Relaxed surfaces of Ca3BiN (Pm-3m)

Miller indices refer to the conventional cell with roughly a = 4.9 Å. A slab's termination, or an adsorbate's site, needn't be the most stable one. Unless it was free, the lattice is the bulk crystal's, which may come from another functional.

A (100) slab (3 Bi, 9 Ca and 3 N atoms), relaxed in r2SCAN with the first 5 atoms held:
15
Lattice="4.8854 0 0 0 4.8854 0 0 0 27.2334" pbc="T T F"
Bi 0 0 12.395
Ca 2.443 2.443 12.395
Ca 2.443 0 14.838
Ca 0 2.443 14.838
N 2.443 2.443 14.838
Ca 2.443 2.443 7.536
Bi 0 0 7.616
Ca 2.443 0 9.91
Ca 0 2.443 9.91
N 2.443 2.443 9.958
Ca 2.443 2.443 17.267
Bi 0 0 17.389
Ca 2.443 0 19.725
Ca 0 2.443 19.725
N 2.443 2.443 19.654

A (110) slab (5 Bi, 15 Ca and 5 N atoms), relaxed in r2SCAN:
25
Lattice="4.8854 0 0 0 6.9089 0 0 0 32.2924" pbc="T T F"
Ca 2.443 1.905 7.924
Bi 0 3.373 9.24
N 2.443 0.174 9.284
Ca 0 6.778 9.257
Ca 2.443 5.072 10.782
Ca 2.443 1.641 11.121
Ca 0 3.473 12.691
N 2.443 3.466 12.695
Bi 0 6.868 12.692
Ca 2.443 5.211 14.38
Ca 2.443 1.759 14.456
N 2.443 0.018 16.146
Bi 0 3.456 16.146
Ca 0 6.895 16.146
Ca 2.443 1.759 17.837
Ca 2.443 5.211 17.912
Ca 0 3.473 19.601
N 2.443 3.466 19.597
Bi 0 6.868 19.6
Ca 2.443 1.641 21.171
Ca 2.443 5.072 21.51
N 2.443 0.174 23.009
Ca 0 6.778 23.035
Bi 0 3.373 23.052
Ca 2.443 1.905 24.368

A (211) slab (6 Bi, 18 Ca and 6 N atoms), relaxed in r2SCAN:
30
Lattice="6.9089 0 0 0 8.4617 0 0 0 26.9866" pbc="T T F"
Ca 6.794 8.404 7.231
Bi 6.794 2.865 8.431
Ca 3.339 2.623 8.707
N 6.794 7.019 8.76
Ca 1.551 5.67 9.448
Ca 5.129 5.67 9.448
N 3.339 4.186 10.351
Ca 6.794 0.044 10.522
Bi 3.34 8.429 10.517
Ca 1.583 2.836 11.535
Ca 5.095 2.835 11.534
Ca 3.339 5.677 12.437
N 6.794 1.454 12.541
Bi 6.794 5.619 12.517
Ca 1.612 0 13.493
Ca 5.066 0 13.493
N 3.339 7.008 14.445
Bi 3.339 2.843 14.47
Ca 6.793 2.785 14.55
Ca 1.64 5.626 15.452
Ca 5.038 5.626 15.452
Bi 6.794 0.033 16.47
Ca 3.34 8.417 16.465
N 6.794 4.276 16.636
Ca 1.674 2.792 17.538
Ca 5.005 2.792 17.539
N 3.34 1.443 18.226
Ca 6.794 5.839 18.28
Bi 3.339 5.597 18.556
Ca 3.339 0.058 19.756

A (210) slab (12 Bi, 36 Ca and 12 N atoms), relaxed in r2SCAN:
60
Lattice="9.7707 0 0 0 10.924 0 0 0 28.1288" pbc="T T F"
Bi 9.733 6.468 7.613
Ca 2.418 0.967 7.774
Ca 9.346 9.719 8.134
Ca 5.065 10.007 8.627
Ca 7.585 4.26 8.716
Ca 2.21 4.462 8.726
N 2.621 9.976 8.686
N 7.277 9.683 8.867
Bi 4.842 2.354 9.492
Ca 2.244 7.815 9.522
Bi 0.076 2.139 9.69
Ca 7.459 7.634 9.739
Ca 7.446 0.089 10.673
N 7.302 5.38 10.745
N 2.474 5.498 10.724
Ca 0.014 5.528 10.846
Ca 2.38 10.868 10.85
Ca 4.883 5.421 10.882
Bi 4.885 8.709 11.82
Ca 2.452 3.25 11.871
Ca 7.342 3.261 11.928
Bi 0.014 8.744 11.954
Ca 4.904 1.064 12.936
Ca 2.45 6.632 12.935
Ca 0.007 1.085 13.001
N 2.459 1.11 12.997
N 7.339 1.113 12.973
Ca 7.338 6.558 12.994
Ca 7.337 9.825 13.993
Bi 0.009 4.376 14.067
Bi 4.895 4.363 14.062
Ca 2.451 9.838 14.136
Ca 2.452 2.181 15.135
N 7.344 7.629 15.132
Ca 4.892 7.655 15.128
Ca 7.336 2.107 15.194
N 2.453 7.626 15.156
Ca 0.019 7.675 15.193
Ca 2.457 5.478 16.201
Bi 4.899 10.919 16.174
Bi 0 0.031 16.309
Ca 7.338 5.49 16.258
Ca 9.768 3.318 17.246
Ca 4.899 3.211 17.283
Ca 7.265 8.795 17.279
N 7.359 3.241 17.405
N 2.417 3.359 17.384
Ca 2.56 8.65 17.455
Ca 2.574 1.105 18.389
Bi 4.961 6.601 18.439
Ca 7.13 0.924 18.607
Bi 9.727 6.386 18.637
N 2.392 9.981 19.262
Ca 7.095 4.278 19.403
Ca 2.699 4.479 19.413
N 7.506 9.687 19.443
Ca 0.18 9.656 19.502
Ca 4.46 9.944 19.995
Ca 7.304 7.772 20.355
Bi 4.848 2.271 20.516
